Relaxed structures: amorphous Ge21Te40S39

A learned potential made each cell by melting and quenching, and DFT then relaxed it at 0 K.

A cell of the glass, with its volume free (21 Ge, 39 S and 40 Te atoms), relaxed in r2SCAN+rVV10:
100
Lattice="14.7245 0 0 0 14.7245 0 0 0 14.7245" pbc="T T T"
S 12.332 6.333 0.028
Te 4.187 2.374 0.229
Ge 1.357 10.276 0.468
S 9.442 10.766 0.545
Te 2.995 14.632 0.626
Ge 4.678 9.399 0.865
Ge 7.398 11.654 0.909
S 12.847 9.577 1.371
Te 9.851 3.481 1.467
S 0.771 12.052 1.68
Ge 11.098 5.773 1.811
Te 1.401 4.108 1.952
S 8.124 13.462 2.034
Te 1.333 8.204 2.08
Te 11.702 13.023 2.076
S 6.178 10.347 2.235
Te 9.166 7.487 2.402
S 3.72 8.127 2.435
Ge 13.58 11.308 2.605
Te 13.033 0.625 2.722
Te 2.107 0.894 3.083
S 3.455 4.43 3.283
S 5.009 13.364 3.6
Te 12.755 5.284 3.755
S 11.196 1.438 4.044
Ge 7.165 13.268 4.038
S 14.015 10.628 4.642
S 6.807 3.56 4.807
Te 11.86 9.19 4.934
Te 1.655 13.646 4.991
S 8.068 0.276 5.138
Te 10.453 4.643 5.076
S 5.638 6.976 5.124
Te 9.42 7.237 5.152
Te 7.965 11.037 5.159
Ge 2.485 4.77 5.256
S 1.9 6.959 5.478
Te 0.471 3.087 5.581
Ge 4.164 13.836 5.598
S 3.865 9.958 5.713
Ge 6.584 1.682 6.051
S 4.401 1.252 6.172
Ge 5.863 5.038 6.188
Ge 3.86 7.774 6.237
Te 12.12 13.046 6.339
Te 12.038 1.08 6.36
Ge 5.785 10.752 6.575
S 3.887 4.321 6.944
Te 12.903 7.751 7.081
S 5.276 12.819 7.27
Te 9.988 12.259 7.848
Te 1.307 1.963 8.003
S 7.099 5.41 7.984
Te 1.033 10.065 7.99
S 7.534 1.783 8.064
Te 1.349 12.706 8.113
S 6.654 9.652 8.302
S 3.697 7.326 8.401
Te 12.384 3.893 8.51
Ge 6.617 3.538 9.125
Te 13.278 9.512 9.14
Te 13.554 1.451 9.194
Te 14.486 5.476 9.152
Ge 5.024 8.727 9.557
Te 3.579 12.955 10.047
Te 4.239 3.318 10.202
S 10.432 1.416 10.339
Te 11.172 12.189 10.337
S 7.535 13.592 10.545
S 6.371 7.405 10.786
S 7.803 3.727 10.998
Ge 9.708 14.238 11.041
S 11.382 6.505 11.126
Te 3.489 10.187 11.104
Te 14.168 13.042 11.19
Te 13.957 5.628 11.822
S 8.264 10.381 11.82
S 3.035 7.685 12.119
Ge 5.897 3.535 12.178
Te 2.051 13.693 12.246
Ge 7.857 12.516 12.463
Te 12.203 2.095 12.556
Te 1.445 3.897 12.603
Ge 5.098 7.182 12.605
S 11.678 9.408 12.7
Ge 10.764 6.215 13.147
S 0.281 9.837 13.301
S 9.427 13.865 13.275
Ge 9.551 9.537 13.408
Te 9.936 3.619 13.475
S 6.19 1.856 13.63
S 5.583 5.225 13.618
Te 12.981 13.176 13.722
S 8.942 7.37 13.777
S 6.174 12.389 13.921
Ge 13.015 10.578 14.055
Te 14.444 2.3 14.204
S 6.086 8.456 14.194
S 3.387 10.876 14.568
Te 1.58 6.023 14.663

A cell of the glass, with its volume free (21 Ge, 39 S and 40 Te atoms), relaxed in r2SCAN+rVV10:
100
Lattice="14.5753 0 0 0 14.5753 0 0 0 14.5753" pbc="T T T"
S 9.626 8.438 0.264
S 0.231 1.704 0.413
Ge 6.777 12.954 0.41
S 6.356 0.581 0.488
Te 12.174 14.422 0.797
Ge 5.159 4.081 0.936
S 3.973 5.96 1.099
Ge 11.125 9.883 1.147
S 12.001 4.021 1.319
Ge 10.046 13.148 1.556
Te 1.146 9.118 1.738
S 3.246 13.68 1.741
S 3.757 2.654 1.929
S 7.152 4.105 1.951
Te 13.869 12.634 1.964
Ge 4.809 0.667 2.061
Te 12.87 8.231 2.168
S 3.718 9.522 2.158
S 6.555 11.902 2.348
S 10.239 11.217 2.692
Te 0.792 2.006 3.003
S 9.123 14.518 3.099
Te 9.109 6.778 3.511
Ge 7.248 13.497 3.718
S 0.883 10.372 3.865
S 5.71 0.519 4.097
Te 10.022 4.256 4.105
Te 1.15 5.861 4.139
Ge 3.078 10.089 4.158
Te 13.097 2.199 4.44
Te 12.929 13.277 4.525
Te 5.177 5.336 4.834
S 6.474 9.151 4.824
Te 13.235 5.116 4.925
S 4.009 11.998 4.876
Te 12.572 8.84 5.369
Te 2.667 1.993 5.537
Te 9.843 8.469 5.53
S 7.573 12.482 5.689
Ge 2.767 4.635 5.78
Ge 5.827 11.085 5.764
Ge 5.09 7.72 5.866
S 3.049 8.594 5.872
Te 0.673 13.075 5.956
Te 8.224 3.49 6.149
Te 0.838 0.878 7.38
Te 9.916 1.744 7.449
Te 11.191 12.312 7.365
S 5.846 7.255 7.932
S 5.228 10.976 7.905
Te 12.902 10.038 8.081
Te 12.14 3.193 8.237
Te 2.932 5.039 8.393
S 10.362 6.532 8.36
Te 5.909 3.365 8.532
Te 0.133 7.478 8.617
S 8.481 9.652 8.644
Ge 6.265 9.251 8.819
Te 4.255 0.787 9.162
Te 6.735 14.062 9.162
Te 2.342 8.945 9.482
Te 13.27 13.865 9.54
Te 1.515 3.051 9.644
Te 9.673 12.422 9.666
Ge 9.401 7.932 9.775
S 2.933 13.237 9.761
Te 11.367 5.045 10.101
Te 7.77 3.37 10.48
Te 13.701 11.433 10.683
Te 10.661 0.175 10.8
S 5.293 9.529 10.836
S 7.768 6.893 10.894
Te 0.046 6.18 11.236
S 11.062 8.485 11.185
Te 7.702 0.69 11.417
Ge 2.344 7.414 11.54
Te 14.56 0.792 11.589
Ge 2.124 13.907 11.679
S 4.051 5.922 11.808
Ge 6.929 8.619 12.043
S 8.216 10.425 12.199
S 12.404 3.283 12.633
S 3.597 0.561 12.868
Ge 10.109 9.503 12.939
S 1.832 12.251 13.213
S 5.887 3.678 13.417
S 2.79 8.551 13.456
S 5.334 11.983 13.632
S 9.292 5.303 13.665
Ge 4.374 6.996 13.73
S 11.724 10.835 13.753
Te 13.332 7.512 13.927
Ge 10.771 3.695 14.085
S 6.385 7.887 14.069
Ge 3.565 13.298 14.132
S 8.849 12.909 14.228
S 9.286 2.019 14.271
Ge 7.876 3.761 14.438
Te 0.665 5.631 14.422
Ge 13.711 3.52 14.516

A cell of the glass, with its volume free (21 Ge, 39 S and 40 Te atoms), relaxed in r2SCAN+rVV10:
100
Lattice="14.7003 0 0 0 14.7003 0 0 0 14.7003" pbc="T T T"
Ge 10.297 13.748 0.014
S 14.518 10.132 0.225
S 13.535 6.574 0.352
S 4.111 6.97 0.366
Ge 9.197 10.45 0.453
S 8.474 12.558 0.493
Te 3.531 1.228 0.634
Ge 5.009 5.081 1.128
Te 13.407 0.599 1.217
S 7.561 9.152 1.225
Te 5.824 14.615 1.216
S 11.093 10.304 1.617
Te 3.561 10.856 1.558
Te 14.675 8.254 1.726
Te 10.002 3.451 1.796
S 11.309 14.392 1.962
S 6.687 6.04 2.316
Te 3.583 3.376 2.463
Te 14.196 4.313 2.805
Te 11.629 5.071 3.427
Ge 7.701 9.571 3.411
Te 0.475 12.897 3.384
Te 7.9 3.217 3.516
Te 4.852 13.007 3.455
S 8.174 11.725 3.613
Te 1.819 10.502 3.672
S 3.242 6.903 4.009
Ge 5.502 6.881 4.03
Te 2.603 14.538 4.064
Te 14.409 1.985 4.287
Te 8.466 0.622 4.424
S 9.275 8.324 4.359
S 5.727 9.075 4.351
S 2.609 5.307 5.221
Te 6.007 0.207 5.519
S 6.17 5.505 5.648
Te 9.677 12.027 5.614
Ge 9.356 9.52 6.272
S 11.132 2.758 6.721
Te 0.765 3.059 6.677
S 0.573 8.196 6.743
Ge 4.25 5.491 6.754
S 9.586 5.9 6.779
S 12.935 14.624 6.826
S 14.386 11.533 6.868
S 11.407 8.956 7.03
Te 6.659 12.14 7.053
Te 2.018 0.731 7.408
S 7.601 2.872 7.528
S 4.242 7.523 7.668
Ge 9.57 3.905 7.798
Te 7.463 9.499 8.033
Ge 10.998 7.03 8.08
Ge 11.818 1.251 8.238
S 4.24 3.838 8.243
S 12.858 5.822 8.207
Ge 0.176 9.843 8.225
Ge 13.232 12.898 8.197
Ge 2.15 7.759 8.274
Te 4.21 12.608 8.347
Te 10.81 12.022 8.742
Ge 6.349 4.001 9.005
S 6.975 6.129 9.182
S 2.24 9.813 9.166
Te 5.099 0.217 9.519
Te 9.935 14.561 9.464
Ge 0.644 0.603 9.64
S 1.415 6.084 9.561
Te 13.513 2.445 9.871
Ge 13.984 6.739 9.921
S 9.979 3.981 9.991
S 10.133 7.582 10.088
S 14.295 13.318 10.107
Te 13.375 9.257 10.272
Ge 8.802 5.843 10.446
S 6.423 3.03 11.012
Te 6.202 10.015 11.023
S 2.062 1.034 11.295
S 4.55 6.125 11.557
Te 7.689 12.326 11.583
S 13.305 5.625 11.738
Te 2.178 11.53 12.067
Te 5.627 14.053 12.073
Ge 6.207 4.844 12.345
Te 11.506 1.725 12.41
S 8.205 5.858 12.574
Te 9.459 9.566 12.696
S 1.545 7.821 12.768
Te 0.542 0.475 13.114
Te 4.329 10.111 13.063
Te 12.061 12.664 13.133
Ge 3.075 6.263 13.234
S 11.665 8.702 13.199
Ge 0.147 6.158 13.293
Te 9.065 1.036 13.645
S 1.69 4.53 13.551
S 5.949 3.776 14.267
Te 2.031 13.141 14.325
Ge 12.352 10.431 14.469
Te 12.755 2.978 14.55

A cell of the glass, with its volume free (21 Ge, 39 S and 40 Te atoms), relaxed in r2SCAN+rVV10:
100
Lattice="14.616 0 0 0 14.616 0 0 0 14.616" pbc="T T T"
S 0.065 9.317 0.391
Te 2.841 0.585 0.546
S 4.868 3.521 0.558
S 8.027 5.611 0.601
Te 0.057 3.912 0.678
Ge 3.93 8.863 0.69
Te 10.964 2.841 0.918
S 10.9 8.475 0.917
S 2.743 6.98 1.188
S 6.065 8.35 1.173
Ge 6.687 4.155 1.676
S 3.148 10.627 1.815
Ge 0.795 7.79 1.901
Te 11.196 12.531 1.977
S 7.809 2.254 2.179
Te 13.753 5.878 2.438
Te 13.746 11.871 2.624
Te 14.123 1.415 2.947
Te 3.7 14.453 3
Ge 6.207 8.886 3.314
S 5.829 5.114 3.481
S 6.291 11.113 3.48
Ge 2.983 9.726 3.858
Te 3.229 2.517 4.032
S 8.144 8.035 4.017
S 0.977 8.763 3.955
Ge 8.676 2.726 4.19
S 9.482 4.807 4.2
Te 9.804 11.642 4.249
S 10.222 1.129 4.264
S 4.441 8.126 4.427
Te 14.521 13.745 4.534
Ge 7.579 5.939 4.605
Te 11.831 7.789 4.587
Te 13.578 3.024 5.169
Te 12.007 10.442 5.389
S 3.113 11.338 5.386
Ge 5.391 11.446 5.509
S 7.07 2.336 5.708
Te 2.537 4.903 5.676
S 5.866 13.593 5.816
Ge 11.462 1.774 6.028
Te 2.535 0.924 6.336
Te 13.589 6.56 6.647
S 6.997 6.058 6.723
S 6.366 10.106 6.961
S 11.934 14.499 7.149
Te 14.406 9.164 7.265
S 10.318 3.114 7.414
Ge 5.611 4.222 7.388
Ge 8.324 2.12 7.59
Te 2.819 7.762 7.727
Te 2.214 3.318 7.848
Te 10.334 10.651 7.775
Ge 6.448 13.765 7.99
Te 9.408 8.122 8.05
S 8.55 14.574 8.11
Te 1.266 13.891 8.437
S 13.737 2.414 8.71
S 5.081 0.58 8.938
S 7.318 3.426 9.086
Te 4.97 6.528 9.074
Te 6.387 11.391 9.094
Ge 12.353 0.73 9.18
Te 0.685 5.865 9.203
Te 11.345 6.581 9.279
Te 2.937 10.025 9.417
Te 13.342 9.963 9.622
S 13.147 13.519 10.233
Te 13.602 4.032 10.532
S 10.716 1.211 10.644
Ge 6.584 1.451 10.58
Te 2.295 0.334 10.758
S 9.935 12.134 11.039
Te 0.97 9.411 11.226
Te 3.438 6.032 11.317
S 4.72 2.624 11.535
Ge 11.329 13.833 11.471
S 6.567 12.854 11.642
Ge 10.822 6.759 11.838
S 9.945 4.705 12.06
S 9.179 8.2 12.303
Te 2.925 12.038 12.441
Te 0.339 1.414 12.453
Te 5.828 6.296 12.678
Ge 8.478 12.571 12.686
Te 4.105 9.534 12.83
S 12.857 6.871 12.87
S 12.03 10.404 13.023
Ge 5.799 3.729 13.097
S 7.717 2.57 13.279
Te 4.874 13.696 13.526
S 11.641 13.928 13.681
Ge 10.056 9.618 13.774
Te 9.367 0.05 14.02
S 12.708 3.518 13.968
Ge 9.192 4.081 14.053
Ge 12.715 8.64 14.225
S 8.356 10.926 14.265
Te 0.275 14.168 14.563

A cell of the glass, with its volume free (21 Ge, 39 S and 40 Te atoms), relaxed in r2SCAN+rVV10:
100
Lattice="14.6632 0 0 0 14.6632 0 0 0 14.6632" pbc="T T T"
Ge 4.652 6.2 0.14
Ge 1.965 8.178 0.235
S 2.44 5.988 0.379
S 9.169 4.654 0.614
S 12.608 4.081 0.794
S 5.368 4.219 0.925
Te 10.155 8.637 0.988
S 10.411 1.164 1.11
S 1.251 2.61 1.142
S 5.573 7.96 1.175
Ge 8.204 1.076 1.257
S 7.707 13.565 1.409
Ge 10.689 3.348 1.609
S 4.398 11.814 1.561
S 4.632 0.832 1.731
Ge 7.375 4.284 1.909
Ge 5.613 13.574 2.232
Ge 14.039 3.132 2.27
S 2.231 9.031 2.322
Te 0.493 12.202 2.336
Te 8.125 9.448 2.621
Ge 4.192 8.171 2.915
S 7.499 2.323 2.973
S 13.358 1.175 3.166
Te 12.717 11.425 3.208
S 7.626 5.925 3.382
Te 11.417 7.177 3.712
S 10.67 3.675 3.821
S 3.832 6.166 3.845
Te 13.577 8.772 3.767
Ge 4.131 11.516 3.781
Te 9.143 11.624 3.969
Te 14.466 4.846 4.174
Ge 11.603 1.749 4.412
S 5.076 9.546 4.432
S 5.499 13.207 4.421
S 10.169 0.042 4.521
Ge 5.835 5.715 4.674
Te 1.81 11.993 4.819
Te 1.815 3.478 5.375
S 5.685 3.707 5.627
Te 10.379 7.046 6.371
S 6.319 6.94 6.496
Te 8.506 10.954 6.522
S 11.99 1.944 6.61
S 12.151 12.859 6.746
Ge 10.85 14.631 6.683
Te 0.611 1.428 6.862
Te 1.886 8.176 6.922
Te 3.222 0.702 7.184
Te 10.825 9.62 7.197
Ge 6.108 4.936 7.447
Te 13.211 6.479 7.831
Te 4.047 10.841 7.83
Te 5.724 13.058 7.878
S 9.038 0.204 8.003
Te 14.48 9.905 8.008
S 7.771 4.192 8.716
Te 1.269 6.127 8.671
Te 1.414 12.046 8.675
Te 12.046 4.266 9.01
S 4.469 4.838 8.96
Te 12.945 12.434 9.128
Te 6.553 8.745 9.45
Ge 3.504 1.426 9.664
Te 7.672 12.552 9.847
Te 9.725 1.56 9.914
Te 9.12 7.744 9.875
S 5.716 1.556 10.149
Ge 6.053 3.762 10.125
S 2.265 3.165 10.432
S 13.847 1.231 10.683
S 2.731 14.227 10.662
Te 2.226 7.789 11.126
Te 6.239 10.779 11.304
Te 14.275 8.842 11.484
Ge 12.36 4.616 11.56
Te 10.567 10.156 11.634
Te 10.521 14.048 11.638
Ge 0.599 2.526 11.808
Te 14.398 11.716 11.809
Te 9.197 5.944 12.053
S 6.394 4.576 12.15
Ge 12.309 1.085 12.303
S 14.478 4.579 12.322
Te 5.251 6.864 12.329
S 11.061 2.962 12.421
S 11.543 6.47 12.508
Ge 3.31 14.596 12.755
S 3.852 2.079 13.195
Te 3.479 9.426 13.19
S 5.233 13.625 13.314
Te 12.138 11.812 13.422
Te 8.702 9.949 13.619
Ge 0.634 1.36 14.042
S 7.436 1.802 13.96
S 1.669 14.022 14.118
S 13.201 0.64 14.305
Ge 5.423 0.975 14.314
Te 14.105 8.417 14.379

A cell of the glass, with its volume free (21 Ge, 39 S and 40 Te atoms), relaxed in r2SCAN+rVV10:
100
Lattice="14.6062 0 0 0 14.6062 0 0 0 14.6062" pbc="T T T"
S 13.29 0.778 0.134
Te 11.641 7.335 0.057
S 7.088 2.844 0.201
S 0.673 12.392 0.207
Ge 7.33 0.618 0.38
S 2.291 0.874 0.693
S 11.007 3.328 0.849
S 9.43 14.544 0.791
Ge 0.37 1.989 0.874
S 6.385 12.138 1.312
Te 9.358 7.748 1.541
Te 12.512 11.245 1.466
Te 0.638 8.478 1.774
Te 5.439 9.232 1.889
Ge 10.347 1.597 1.993
Te 13.35 6.553 2.081
Te 9.934 10.899 2.144
Te 1.662 13.606 2.072
Te 5.282 6.515 2.186
Te 5.689 14.335 2.222
S 8.575 2.219 3.228
Te 4.63 2.661 3.208
Te 0.238 2.993 3.32
Te 11.944 0.179 3.525
Te 14.421 10.446 3.598
S 6.939 9.737 3.727
S 10.959 4.935 4.172
Te 9.699 13.374 4.259
Te 2.325 1.574 4.379
Te 3.512 6.629 4.365
S 3.567 10.956 4.651
Ge 9.344 3.563 4.821
S 7.482 4.727 5.311
Ge 5.979 3.073 5.431
Te 0.632 7.913 5.448
Te 11.293 9.366 5.448
Ge 5.438 9.921 5.371
S 6.833 1.138 6.156
Te 11.73 5.809 6.365
Te 5.052 7.56 6.435
Te 10.906 11.932 6.37
S 10.192 2.403 6.544
Te 0.268 12.124 6.528
Ge 2.825 11.897 6.577
Te 9.243 7.984 6.657
S 6.594 11.315 6.676
S 3.935 13.876 6.663
S 4.38 3.77 6.836
Te 13.953 4.081 6.781
Te 1.183 6.051 7.401
Ge 8.344 1.846 7.666
Te 14.479 9.418 7.964
S 1.713 2.021 8.189
S 3.31 10.564 8.324
Ge 3.226 0.385 8.486
Ge 5.481 10.92 8.548
Te 12.706 0.203 8.66
Ge 5.387 3.227 8.741
S 7.573 3.632 8.818
Te 12.796 7.19 9.113
Te 10.378 8.513 9.254
Te 8.956 14.547 9.272
S 5.122 1.13 9.439
Te 12.993 11.311 9.433
Ge 0.453 0.743 9.57
S 6.476 9.231 9.648
Te 11.186 3.84 9.719
S 1.993 13.707 9.819
S 4.618 4.848 10.048
S 5.909 12.568 9.975
Ge 10.938 1.333 10.35
S 1.065 4.626 10.784
S 2.985 7.834 10.763
Ge 7.105 10.952 10.951
S 9.236 11.422 11.015
S 14.445 1.4 11.622
Te 12.507 9.575 11.594
S 1.317 10.964 11.736
Te 8.966 7.061 11.898
Ge 4.611 3.836 12.048
Ge 2.158 6.136 11.969
S 3.297 2.035 12.214
Te 11.018 5.094 12.17
Ge 1.27 2.961 12.271
Ge 2.001 8.977 12.401
S 10.697 0.889 12.493
Te 7.125 3.32 12.455
S 6.398 10.453 13.004
Te 12.032 12.006 12.955
S 6.938 14.254 12.99
S 0.683 7.335 13.162
S 3.832 13.238 13.275
S 3.757 5.423 13.37
Ge 12.16 2.497 13.532
Te 9.46 11.262 13.56
Ge 2.37 11.629 13.614
Ge 5.853 12.476 13.799
S 0.615 3.841 14.214
S 3.223 9.639 14.177
Te 7.756 6.358 14.338
